Relaxed structures from a DFT study of interstitial Si in CaSi2 (R-3m)

They can include metastable forms and reference structures, such as a clean host or a free molecule. Learned potentials proposed many of the starting structures, and made any amorphous part.

A periodic cell (Ca32Si65), relaxed in r2SCAN:
97
Lattice="0 -8.9353 10.1064 -7.7382 -4.4676 -10.1064 7.7382 -4.4676 -10.1064" pbc="T T T"
Ca 0.011 -8.953 -17.79
Si 0.011 -11.19 -15.641
Si -1.926 -7.835 -15.641
Si 1.947 -7.835 -15.641
Si 0.011 -8.953 -14.687
Ca 0.011 -11.182 -12.534
Ca -1.919 -7.839 -12.534
Ca 1.941 -7.839 -12.534
Si 0.011 -13.418 -10.508
Si -1.921 -10.069 -10.507
Si 1.942 -10.069 -10.508
Si -3.856 -6.721 -10.508
Si 0.011 -6.723 -10.507
Si 3.877 -6.721 -10.508
Si 0.011 -15.655 -9.708
Si -1.922 -12.3 -9.696
Si 1.944 -12.3 -9.696
Si -3.854 -8.954 -9.695
Si 0.011 -8.954 -9.711
Si 3.875 -8.954 -9.696
Si -5.793 -5.603 -9.708
Si -1.921 -5.606 -9.695
Si 1.943 -5.606 -9.695
Si 5.814 -5.603 -9.708
Ca -1.93 -14.542 -7.693
Ca 1.951 -14.542 -7.693
Ca -3.896 -11.209 -7.695
Ca 3.917 -11.209 -7.695
Ca -5.799 -7.84 -7.692
Ca 5.82 -7.84 -7.692
Ca -3.859 -4.479 -7.692
Ca 3.88 -4.479 -7.692
Ca 0.011 -4.443 -7.694
Ca 0.011 -11.128 -7.626
Ca -1.872 -7.866 -7.626
Ca 1.894 -7.866 -7.625
Si 0.011 -13.509 -5.577
Si -2.056 -10.145 -5.575
Si 2.077 -10.145 -5.575
Si -3.934 -6.676 -5.576
Si 3.956 -6.676 -5.576
Si 0.01 -6.569 -5.574
Si -3.862 -13.434 -5.534
Si 3.884 -13.434 -5.534
Si -5.806 -10.068 -5.534
Si 5.827 -10.068 -5.534
Si -1.933 -3.359 -5.533
Si 1.954 -3.358 -5.533
Si 0.011 -8.956 -5.055
Si -1.932 -14.548 -4.576
Si 1.954 -14.548 -4.576
Si -5.806 -7.839 -4.576
Si 5.827 -7.839 -4.576
Si -3.863 -4.473 -4.576
Si 3.884 -4.473 -4.576
Si 0.01 -11.339 -4.534
Si -3.935 -11.232 -4.533
Si 3.957 -11.232 -4.533
Si -2.053 -7.761 -4.535
Si 2.074 -7.76 -4.534
Si 0.011 -4.397 -4.534
Ca -1.872 -10.041 -2.484
Ca 1.894 -10.041 -2.484
Ca 0.011 -6.778 -2.484
Ca 0.011 -13.464 -2.414
Ca -3.858 -13.428 -2.417
Ca 3.88 -13.428 -2.417
Ca -5.799 -10.067 -2.417
Ca 5.821 -10.067 -2.417
Ca -3.895 -6.698 -2.415
Ca 3.917 -6.699 -2.415
Ca -1.93 -3.365 -2.418
Ca 1.951 -3.365 -2.418
Si -5.792 -12.304 -0.402
Si -1.921 -12.301 -0.414
Si 1.943 -12.301 -0.414
Si 5.814 -12.304 -0.402
Si -3.854 -8.953 -0.414
Si 0.011 -8.954 -0.4
Si 3.875 -8.953 -0.414
Si -1.922 -5.607 -0.414
Si 1.944 -5.607 -0.414
Si 0.011 -2.253 -0.402
Si -3.855 -11.186 0.399
Si 0.011 -11.184 0.397
Si 3.877 -11.186 0.399
Si -1.921 -7.838 0.397
Si 1.942 -7.838 0.397
Si 0.011 -4.489 0.399
Ca -1.919 -10.068 2.424
Ca 1.941 -10.068 2.425
Ca 0.011 -6.725 2.424
Si 0.011 -8.953 4.577
Si -1.926 -10.071 5.531
Si 1.947 -10.071 5.531
Si 0.011 -6.717 5.531
Ca 0.011 -8.953 7.68
